Relaxed point defects in PbO (I4/mmm)

Each is one defect in a periodic cell, named by the atoms that it adds and removes. Nearby atoms may have rearranged, and its site needn't be the most stable one. Unless it was free, the lattice is the bulk crystal's, which may come from another functional.

Pb in place of one O atom (O35Pb37, charge +2), loosely relaxed in r2SCAN+rVV10:
72
Lattice="11.8729 0 0 0 11.8729 0 5.9365 5.9365 11.8463" pbc="T T T"
Pb 9.888 1.987 1.159
Pb 12.05 4.232 2.032
Pb 7.72 4.284 2.02
Pb 7.726 11.548 2.026
Pb 12.048 11.595 2.041
Pb 3.875 7.918 2.22
Pb 7.82 7.918 2.237
Pb 11.972 7.914 2.215
Pb 3.913 3.809 2.288
Pb 3.905 12.022 2.291
O 8.163 1.975 2.808
O 9.888 4.104 2.966
O 9.899 11.729 2.983
O 9.926 7.913 3.341
O 5.983 3.91 3.381
O 3.868 5.786 3.353
O 11.973 5.967 3.423
O 11.974 9.853 3.43
O 3.863 10.045 3.359
O 5.98 11.922 3.374
O 1.819 3.743 3.478
O 7.817 6.017 3.488
O 5.768 7.921 3.458
O 7.822 9.815 3.494
O 1.808 12.092 3.491
O 2.044 7.913 3.571
O 4.019 1.978 3.785
Pb 9.97 13.851 4.188
Pb 9.896 5.938 4.52
Pb 9.902 9.885 4.525
Pb 6.169 13.853 4.575
Pb 5.823 5.935 4.653
Pb 13.879 5.903 4.698
Pb 5.823 9.903 4.655
Pb 13.878 9.924 4.703
Pb 13.939 13.855 4.841
Pb 4.022 3.9 7.331
Pb 7.958 3.992 7.331
Pb 11.86 3.953 7.328
Pb 3.951 7.921 7.266
Pb 7.959 7.905 7.309
Pb 11.908 7.907 7.328
Pb 7.979 11.845 7.314
Pb 4.01 11.921 7.325
Pb 11.85 11.884 7.33
O 15.854 5.91 8.423
O 5.924 7.923 8.427
O 15.847 9.928 8.44
O 11.915 5.928 8.525
O 9.941 7.904 8.504
O 13.895 7.918 8.516
O 7.947 9.848 8.521
O 11.901 9.894 8.505
O 6.001 11.857 8.506
O 13.865 11.916 8.461
O 7.96 13.852 8.452
O 11.844 13.86 8.531
O 5.989 15.837 8.547
O 13.886 15.788 8.464
O 7.928 5.98 8.551
O 9.901 11.849 8.565
O 15.899 13.839 8.598
O 9.896 15.869 8.552
Pb 13.907 5.911 9.686
Pb 5.93 5.972 9.688
Pb 5.947 9.87 9.675
Pb 9.928 9.866 9.74
Pb 13.889 9.922 9.685
Pb 6.028 13.836 9.74
Pb 9.888 13.858 9.739
Pb 13.855 13.85 9.723
Pb 9.928 5.958 9.751

Pb in place of one O atom (O35Pb37, charge +4), relaxed in r2SCAN+rVV10:
72
Lattice="11.8729 0 0 0 11.8729 0 5.9365 5.9365 11.8463" pbc="T T T"
Pb 9.811 1.975 0.597
Pb 12.296 4.551 1.821
Pb 12.286 11.299 1.83
Pb 7.674 4.254 1.901
Pb 7.67 11.594 1.905
O 10.456 3.403 2.194
Pb 3.889 3.917 2.233
Pb 3.889 11.929 2.237
O 10.42 12.41 2.216
Pb 3.872 7.918 2.303
Pb 8.036 7.915 2.374
Pb 11.75 7.919 2.411
O 8.102 1.996 2.61
O 5.961 3.98 3.263
O 5.963 11.871 3.276
O 1.799 3.778 3.41
O 6.018 7.917 3.431
O 1.796 12.07 3.41
O 8.11 5.767 3.469
O 3.87 5.865 3.467
O 11.732 5.867 3.513
O 3.872 9.972 3.465
O 11.74 9.967 3.512
O 8.097 10.062 3.457
O 4.024 1.986 3.615
O 1.859 7.918 3.555
Pb 9.977 1.99 3.863
O 9.861 7.925 3.882
Pb 6.123 13.865 4.444
Pb 5.917 5.909 4.633
Pb 5.916 9.93 4.632
Pb 13.81 5.89 4.73
Pb 13.813 9.946 4.729
Pb 9.887 5.933 4.849
Pb 9.883 9.924 4.832
Pb 13.98 13.86 4.751
Pb 3.921 7.911 7.268
Pb 3.998 3.913 7.398
Pb 7.885 3.944 7.437
Pb 11.843 3.879 7.392
Pb 7.964 7.908 7.394
Pb 11.83 7.911 7.368
Pb 4 11.906 7.398
Pb 7.883 11.88 7.436
Pb 11.845 11.936 7.395
O 5.916 7.911 8.411
O 11.863 5.898 8.514
O 15.809 5.954 8.47
O 13.819 7.912 8.475
O 11.865 9.92 8.519
O 15.809 9.863 8.475
O 13.879 11.895 8.541
O 13.877 15.795 8.54
O 7.907 5.965 8.612
O 9.923 7.911 8.621
O 7.904 9.854 8.605
O 9.86 11.887 8.584
O 7.854 13.847 8.613
O 15.876 13.847 8.618
O 9.862 15.806 8.589
O 5.921 11.827 8.671
O 11.861 13.843 8.669
O 5.919 15.87 8.666
Pb 13.839 5.922 9.688
Pb 5.891 6.006 9.728
Pb 5.895 9.814 9.729
Pb 13.841 9.896 9.693
Pb 9.911 5.91 9.799
Pb 9.908 9.91 9.795
Pb 9.854 13.845 9.835
Pb 13.872 13.845 9.811
Pb 5.934 13.848 9.873

Pb in place of one O atom (O35Pb37, charge -2), loosely relaxed in r2SCAN+rVV10:
72
Lattice="11.8729 0 0 0 11.8729 0 5.9365 5.9365 11.8463" pbc="T T T"
Pb 11.812 1.983 1.128
Pb 11.845 4.763 2.007
Pb 11.836 11.067 1.976
Pb 3.836 3.941 2.081
Pb 7.982 3.93 2.086
Pb 3.855 11.899 2.067
Pb 7.975 11.913 2.086
Pb 4.057 7.917 2.194
Pb 7.767 7.914 2.187
Pb 11.85 7.921 2.43
O 5.905 3.806 3.2
O 1.853 11.56 3.239
O 5.908 12.039 3.211
O 3.755 1.978 3.346
O 1.85 4.264 3.287
O 9.972 4.264 3.297
O 4.059 5.883 3.29
O 7.761 5.875 3.282
O 4.071 9.957 3.277
O 7.758 9.958 3.271
O 9.968 11.576 3.281
O 8.052 1.985 3.378
O 2.164 7.928 3.424
O 9.655 7.924 3.422
O 5.918 7.915 3.582
O 11.844 6.252 4.021
O 11.843 9.601 4.008
Pb 13.473 13.841 4.046
Pb 10.191 13.85 4.094
Pb 5.913 5.786 4.535
Pb 5.914 10.047 4.533
Pb 5.894 13.861 4.482
Pb 9.703 5.995 4.696
Pb 13.985 5.99 4.689
Pb 9.703 9.855 4.694
Pb 13.991 9.866 4.679
Pb 3.924 3.883 7.332
Pb 7.933 3.9 7.326
Pb 11.876 3.989 7.27
Pb 4.062 7.911 7.348
Pb 11.874 7.923 7.266
Pb 11.875 11.82 7.269
Pb 3.937 11.939 7.332
Pb 7.924 11.927 7.328
Pb 7.809 7.91 7.365
O 13.926 7.919 8.443
O 11.87 13.837 8.399
O 7.884 5.883 8.523
O 15.849 5.879 8.494
O 11.878 5.995 8.513
O 9.824 7.917 8.452
O 11.875 9.84 8.539
O 7.873 9.935 8.512
O 15.862 9.941 8.493
O 9.922 11.848 8.526
O 13.817 11.848 8.538
O 5.928 11.978 8.492
O 5.927 15.716 8.464
O 9.938 15.842 8.53
O 13.802 15.838 8.548
O 7.979 13.853 8.623
O 15.759 13.85 8.646
O 5.926 7.905 8.729
Pb 9.882 5.962 9.698
Pb 13.871 5.968 9.698
Pb 9.868 9.863 9.707
Pb 13.883 9.858 9.709
Pb 9.972 13.843 9.72
Pb 13.763 13.839 9.729
Pb 5.922 5.857 9.795
Pb 5.925 9.956 9.801
Pb 5.936 13.856 9.783

Pb in place of one O atom (O35Pb37, charge -4), loosely relaxed in r2SCAN+rVV10:
72
Lattice="11.8729 0 0 0 11.8729 0 5.9365 5.9365 11.8463" pbc="T T T"
Pb 10.854 2.006 0.749
Pb 11.995 11.262 1.845
Pb 11.99 4.569 1.884
Pb 7.994 3.919 2.103
Pb 7.984 11.931 2.071
Pb 3.817 11.981 2.148
Pb 3.813 3.875 2.153
Pb 3.998 7.921 2.203
Pb 7.739 7.909 2.214
Pb 11.92 7.931 2.383
O 10.03 11.496 3.148
O 10.031 4.337 3.194
O 7.97 1.979 3.335
O 5.861 3.845 3.283
O 3.979 5.841 3.314
O 9.691 7.929 3.339
O 7.731 9.929 3.315
O 3.994 10.007 3.295
O 5.856 12.02 3.276
O 1.806 4.078 3.383
O 7.752 5.915 3.365
O 1.8 11.775 3.359
O 3.752 1.99 3.474
O 2.198 7.933 3.493
O 5.83 7.916 3.569
O 11.9 6.264 3.885
O 11.895 9.578 3.903
Pb 10.384 13.848 3.952
Pb 5.95 13.865 4.53
Pb 5.868 5.802 4.573
Pb 9.782 5.994 4.629
Pb 9.769 9.867 4.603
Pb 5.876 10.055 4.553
Pb 13.634 13.848 4.593
Pb 13.944 5.951 4.699
Pb 13.946 9.918 4.688
Pb 3.901 3.879 7.28
Pb 7.954 3.901 7.278
Pb 11.913 3.98 7.295
Pb 7.854 7.881 7.32
Pb 11.872 7.922 7.297
Pb 11.883 11.822 7.295
Pb 3.936 11.9 7.299
Pb 7.953 11.941 7.278
Pb 4.051 7.922 7.418
O 7.941 9.924 8.414
O 5.975 11.99 8.445
O 11.909 13.831 8.433
O 5.933 15.705 8.389
O 7.941 5.865 8.49
O 11.879 5.984 8.518
O 9.84 7.892 8.478
O 13.884 7.937 8.51
O 11.838 9.844 8.548
O 13.83 11.813 8.546
O 9.932 11.884 8.53
O 9.97 15.824 8.506
O 15.841 5.928 8.577
O 15.884 9.886 8.642
O 15.759 13.831 8.573
O 8 13.876 8.594
O 13.825 15.838 8.593
O 5.998 7.892 8.701
Pb 9.888 5.931 9.698
Pb 9.846 9.88 9.694
Pb 13.809 13.818 9.727
Pb 5.947 13.859 9.721
Pb 9.965 13.854 9.723
Pb 5.949 5.847 9.791
Pb 13.881 5.971 9.758
Pb 5.997 9.943 9.812
Pb 13.882 9.855 9.774

Pb in place of one O atom (O35Pb37, charge +3, atomic moments summing to 0.4 μB), loosely relaxed in r2SCAN+rVV10:
72
Lattice="11.8729 0 0 0 11.8729 0 5.9365 5.9365 11.8463" pbc="T T T"
Pb 10.291 1.977 0.542
Pb 12.215 11.37 1.847
Pb 12.212 4.471 1.85
Pb 7.744 3.957 2.054
Pb 7.741 11.88 2.051
Pb 3.913 3.903 2.283
Pb 3.883 7.913 2.275
Pb 7.987 7.915 2.262
Pb 3.91 11.938 2.285
O 10.272 3.444 2.358
Pb 11.747 7.915 2.352
O 10.269 12.386 2.368
O 7.994 1.982 3.367
O 1.779 3.818 3.437
O 5.91 3.921 3.414
O 8.059 5.764 3.378
O 6.007 7.917 3.382
O 8.055 10.068 3.37
O 5.909 11.919 3.413
O 1.775 12.027 3.437
O 3.877 5.89 3.481
O 11.724 5.897 3.495
O 1.853 7.917 3.505
O 3.875 9.942 3.474
O 11.731 9.933 3.484
O 3.941 1.983 3.628
O 9.81 7.921 3.77
Pb 10.077 13.857 4.066
Pb 5.942 5.908 4.615
Pb 5.942 9.927 4.611
Pb 13.792 5.913 4.713
Pb 9.838 9.907 4.741
Pb 13.792 9.924 4.711
Pb 6.013 13.857 4.696
Pb 13.922 13.859 4.75
Pb 9.836 5.94 4.754
Pb 3.96 3.929 7.344
Pb 3.962 7.913 7.262
Pb 7.95 7.911 7.35
Pb 3.965 11.895 7.335
Pb 7.934 3.915 7.363
Pb 11.869 3.947 7.378
Pb 11.844 7.91 7.376
Pb 7.937 11.907 7.359
Pb 11.863 11.882 7.367
O 15.838 5.944 8.449
O 15.838 9.882 8.448
O 7.921 5.926 8.517
O 5.947 7.914 8.451
O 13.862 7.915 8.466
O 7.924 9.897 8.515
O 11.865 9.882 8.548
O 5.938 11.884 8.522
O 13.866 11.87 8.521
O 15.833 13.845 8.548
O 5.931 15.813 8.525
O 13.869 15.827 8.541
O 11.869 5.943 8.562
O 9.884 7.91 8.58
O 9.896 11.877 8.564
O 7.917 13.848 8.589
O 11.879 13.848 8.56
O 9.897 15.823 8.567
Pb 5.932 5.936 9.667
Pb 13.881 5.948 9.704
Pb 5.934 9.889 9.667
Pb 13.876 9.883 9.7
Pb 9.888 5.923 9.78
Pb 9.891 9.901 9.778
Pb 5.931 13.848 9.775
Pb 9.907 13.846 9.792
Pb 13.857 13.842 9.761

Pb in place of one O atom (O35Pb37, charge +1, atomic moments summing to 0.5 μB), loosely relaxed in r2SCAN+rVV10:
72
Lattice="11.8729 0 0 0 11.8729 0 5.9365 5.9365 11.8463" pbc="T T T"
Pb 9.978 1.993 0.721
Pb 7.868 4.318 1.991
Pb 11.916 4.329 2.04
Pb 7.869 11.523 1.983
Pb 11.919 11.503 2.034
Pb 3.895 3.786 2.227
Pb 3.885 7.913 2.227
Pb 3.891 12.048 2.224
Pb 7.772 7.919 2.268
Pb 12.005 7.91 2.3
O 8.327 1.981 2.488
O 9.884 4.282 3.182
O 9.89 11.557 3.169
O 6.031 3.861 3.266
O 3.877 5.727 3.294
O 9.895 7.915 3.29
O 3.872 10.104 3.283
O 6.031 11.979 3.254
O 1.768 3.738 3.421
O 1.757 12.106 3.419
O 7.779 6.065 3.546
O 5.694 7.921 3.532
O 7.781 9.776 3.539
O 11.99 6.045 3.579
O 2.156 7.916 3.645
O 11.992 9.781 3.567
O 3.997 1.976 3.775
Pb 10.043 1.98 3.945
Pb 6.158 13.854 4.488
Pb 5.807 5.878 4.629
Pb 9.867 6.022 4.626
Pb 9.872 9.816 4.612
Pb 5.805 9.966 4.618
Pb 13.927 5.87 4.708
Pb 13.924 9.967 4.702
Pb 13.88 13.858 4.769
Pb 11.837 3.946 7.319
Pb 7.964 3.981 7.338
Pb 3.966 7.919 7.337
Pb 7.903 7.912 7.32
Pb 11.935 7.913 7.313
Pb 7.972 11.841 7.333
Pb 11.836 11.878 7.322
Pb 4.021 3.877 7.359
Pb 4.007 11.942 7.355
O 9.932 7.91 8.447
O 11.908 5.934 8.502
O 15.857 5.873 8.477
O 5.901 7.92 8.537
O 7.926 9.845 8.546
O 11.903 9.888 8.504
O 15.85 9.959 8.49
O 6.004 11.875 8.536
O 13.845 11.931 8.469
O 7.976 13.846 8.469
O 11.815 13.852 8.527
O 13.859 15.763 8.46
O 7.921 5.98 8.551
O 13.911 7.915 8.567
O 9.897 11.829 8.584
O 6.005 15.814 8.563
O 9.894 15.874 8.578
O 15.893 13.842 8.67
Pb 5.944 5.933 9.734
Pb 13.884 5.888 9.704
Pb 9.927 5.981 9.728
Pb 9.927 9.845 9.728
Pb 5.947 9.9 9.733
Pb 13.877 9.935 9.714
Pb 13.822 13.849 9.741
Pb 6.045 13.836 9.775
Pb 9.886 13.849 9.753

Pb in place of one O atom (O35Pb37, charge -1, atomic moments summing to 0.4 μB), loosely relaxed in r2SCAN+rVV10:
72
Lattice="11.8729 0 0 0 11.8729 0 5.9365 5.9365 11.8463" pbc="T T T"
Pb 11.242 1.975 1.013
Pb 11.883 4.736 2
Pb 11.877 11.108 1.975
Pb 3.878 3.908 2.095
Pb 7.974 3.948 2.115
Pb 3.893 11.929 2.091
Pb 7.967 11.9 2.105
Pb 4.019 7.923 2.189
Pb 7.788 7.914 2.205
Pb 11.885 7.917 2.454
O 5.904 3.792 3.234
O 1.835 11.672 3.236
O 5.915 12.053 3.237
O 1.839 4.155 3.269
O 9.993 4.238 3.297
O 4.032 5.843 3.259
O 7.761 5.876 3.322
O 4.045 9.999 3.26
O 7.761 9.96 3.302
O 9.989 11.609 3.278
O 3.728 1.975 3.411
O 8.088 1.986 3.401
O 9.679 7.919 3.435
O 2.19 7.927 3.493
O 5.882 7.917 3.541
O 11.873 6.225 3.988
O 11.867 9.614 3.977
Pb 13.515 13.845 4.163
Pb 10.184 13.851 4.153
Pb 5.888 5.819 4.548
Pb 5.898 10.02 4.544
Pb 5.931 13.858 4.524
Pb 13.992 5.946 4.697
Pb 9.739 5.98 4.706
Pb 9.739 9.866 4.691
Pb 13.989 9.903 4.686
Pb 3.921 3.882 7.328
Pb 7.946 3.885 7.311
Pb 11.883 3.997 7.288
Pb 4.061 7.912 7.344
Pb 7.819 7.908 7.311
Pb 11.882 7.923 7.27
Pb 11.879 11.812 7.295
Pb 3.928 11.938 7.325
Pb 7.945 11.942 7.316
O 9.815 7.915 8.423
O 13.938 7.919 8.447
O 11.881 13.838 8.396
O 5.931 15.709 8.443
O 7.891 5.876 8.463
O 15.871 5.874 8.495
O 11.879 6.002 8.52
O 7.878 9.942 8.455
O 15.885 9.948 8.493
O 9.934 11.849 8.532
O 13.819 11.839 8.547
O 5.935 11.983 8.459
O 9.949 15.845 8.522
O 11.875 9.83 8.552
O 15.748 13.847 8.638
O 7.997 13.854 8.625
O 13.806 15.846 8.552
O 5.949 7.908 8.697
Pb 5.948 5.844 9.75
Pb 9.87 5.965 9.674
Pb 13.886 5.968 9.704
Pb 9.856 9.855 9.683
Pb 13.896 9.853 9.714
Pb 9.983 13.848 9.725
Pb 13.764 13.842 9.742
Pb 5.947 9.976 9.758
Pb 5.941 13.85 9.759

Pb in place of one O atom (O35Pb37, charge -3, atomic moments summing to 0.4 μB), relaxed in r2SCAN+rVV10:
72
Lattice="11.8729 0 0 0 11.8729 0 5.9365 5.9365 11.8463" pbc="T T T"
Pb 10.83 1.992 0.723
Pb 11.976 11.28 1.846
Pb 11.974 4.558 1.876
Pb 7.959 3.938 2.084
Pb 7.945 11.901 2.066
Pb 3.823 3.859 2.169
Pb 3.972 7.924 2.19
Pb 7.734 7.914 2.205
Pb 3.829 11.993 2.158
Pb 11.916 7.927 2.39
O 9.996 11.466 3.117
O 10.002 4.352 3.156
O 7.99 1.978 3.343
O 5.864 3.831 3.296
O 3.963 5.83 3.282
O 9.691 7.923 3.342
O 7.714 9.92 3.331
O 3.973 10.019 3.269
O 5.861 12.022 3.296
O 1.802 4.044 3.382
O 7.729 5.919 3.354
O 1.796 11.804 3.359
O 3.774 1.985 3.52
O 2.191 7.931 3.504
O 5.801 7.919 3.541
Pb 10.335 1.967 3.812
O 11.897 6.245 3.875
O 11.895 9.594 3.887
Pb 5.852 5.814 4.56
Pb 9.772 5.99 4.622
Pb 9.765 9.857 4.606
Pb 5.855 10.033 4.556
Pb 13.653 13.85 4.571
Pb 5.98 13.861 4.557
Pb 13.938 5.941 4.693
Pb 13.939 9.923 4.686
Pb 3.922 3.897 7.325
Pb 7.965 3.908 7.289
Pb 11.911 3.988 7.303
Pb 7.854 7.893 7.321
Pb 11.893 7.927 7.304
Pb 11.888 11.813 7.311
Pb 3.95 11.906 7.325
Pb 7.967 11.93 7.29
Pb 4.063 7.915 7.414
O 7.938 9.927 8.434
O 5.982 11.996 8.435
O 11.903 13.832 8.432
O 5.95 15.702 8.399
O 7.944 5.874 8.483
O 11.89 5.994 8.527
O 9.846 7.902 8.471
O 13.913 7.932 8.517
O 9.941 11.866 8.55
O 9.975 15.837 8.524
O 15.86 5.905 8.578
O 11.862 9.839 8.571
O 15.893 9.914 8.6
O 13.835 11.827 8.557
O 15.768 13.837 8.608
O 8.022 13.87 8.586
O 13.824 15.839 8.598
O 5.995 7.899 8.712
Pb 9.894 5.945 9.7
Pb 9.859 9.867 9.705
Pb 13.803 13.826 9.744
Pb 5.968 13.857 9.726
Pb 9.979 13.853 9.725
Pb 5.97 5.855 9.804
Pb 13.89 5.97 9.767
Pb 13.902 9.862 9.778
Pb 5.994 9.952 9.811
